Relaxed point defects in Re3Pt9B4 (P-62m)

Each is one defect in a periodic cell, named by the atoms that it adds and removes. Nearby atoms may have rearranged, and its site needn't be the most stable one. Unless it was free, the lattice is the bulk crystal's, which may come from another functional.

One interstitial C atom (B24CPt54Re18), relaxed in r2SCAN with the lattice free:
97
Lattice="-7.3264 -4.2299 0 7.3264 -4.2299 0 0 0 20.8741" pbc="T T T"
Re -0.821 -7.036 1.366
Re -3.225 -5.589 1.423
Re 1.664 -5.582 1.395
Re -5.68 -4.231 1.366
Re -0.872 -4.231 1.423
Re 4.005 -4.231 1.395
Re -3.225 -2.872 1.423
Re 1.664 -2.879 1.395
Re -0.821 -1.426 1.366
Pt 0.837 -7.015 3.66
Pt -1.607 -5.674 3.702
Pt 3.282 -5.682 3.681
Pt -4.107 -4.231 3.702
Pt 0.768 -4.231 3.681
Pt 5.658 -4.231 3.66
Pt -1.607 -2.788 3.702
Pt 3.282 -2.78 3.681
Pt 0.837 -1.447 3.66
B 0.001 -5.648 5.225
B -4.888 -2.825 5.225
B 0.001 -2.814 5.225
B 4.892 -2.824 5.225
B -2.434 -1.408 5.225
B 2.438 -1.407 5.225
Pt 0.8 -7.077 6.556
Pt -1.64 -5.617 6.574
Pt 3.244 -5.618 6.556
Pt -4.041 -4.231 6.574
Pt 0.843 -4.231 6.556
Pt 5.731 -4.231 6.556
Pt -1.64 -2.845 6.574
Pt 3.244 -2.844 6.556
Pt 0.8 -1.384 6.556
Pt -0.808 -7.058 9.01
Pt -3.252 -5.637 9.009
Pt 1.634 -5.633 9.006
Pt -5.704 -4.231 9.01
Pt -0.817 -4.231 9.009
Pt 4.063 -4.231 9.006
Pt -3.252 -2.825 9.009
Pt 1.634 -2.828 9.006
Pt -0.808 -1.404 9.01
B 0.003 -5.642 10.431
B -4.884 -2.82 10.431
B 0.003 -2.82 10.431
B 4.886 -2.823 10.431
B -2.44 -1.409 10.431
B 2.442 -1.412 10.431
Pt -0.808 -7.058 11.853
Pt -3.252 -5.637 11.854
Pt 1.634 -5.633 11.857
Pt -5.704 -4.231 11.853
Pt -0.817 -4.231 11.854
Pt 4.063 -4.231 11.857
Pt -3.252 -2.825 11.854
Pt 1.634 -2.828 11.857
Pt -0.808 -1.404 11.853
Pt 0.8 -7.077 14.307
Pt -1.64 -5.617 14.289
Pt 3.244 -5.618 14.307
Pt -4.041 -4.231 14.289
Pt 0.843 -4.231 14.307
Pt 5.731 -4.231 14.307
Pt -1.64 -2.845 14.289
Pt 3.244 -2.844 14.307
Pt 0.8 -1.384 14.307
B 0.001 -5.648 15.637
B -4.888 -2.825 15.637
B 0.001 -2.814 15.637
B 4.892 -2.824 15.637
B -2.434 -1.408 15.637
B 2.438 -1.407 15.637
Pt 0.837 -7.015 17.203
Pt -1.607 -5.674 17.161
Pt 3.282 -5.682 17.182
Pt -4.107 -4.231 17.161
Pt 0.768 -4.231 17.182
Pt 5.658 -4.231 17.203
Pt -1.607 -2.788 17.161
Pt 3.282 -2.78 17.182
Pt 0.837 -1.447 17.203
Re -3.225 -5.589 19.44
Re -0.872 -4.231 19.44
Re -3.225 -2.872 19.44
Re -0.821 -7.036 19.497
Re 1.664 -5.582 19.468
Re -5.68 -4.231 19.497
Re 4.005 -4.231 19.468
Re 1.664 -2.879 19.468
Re -0.821 -1.426 19.497
B 2.479 -7.012 20.868
B 4.835 -5.652 20.868
B 0.018 -5.591 20.868
B 0.018 -2.871 20.868
B 4.835 -2.81 20.868
B 2.479 -1.45 20.868
C 0.002 -0.001 20.868
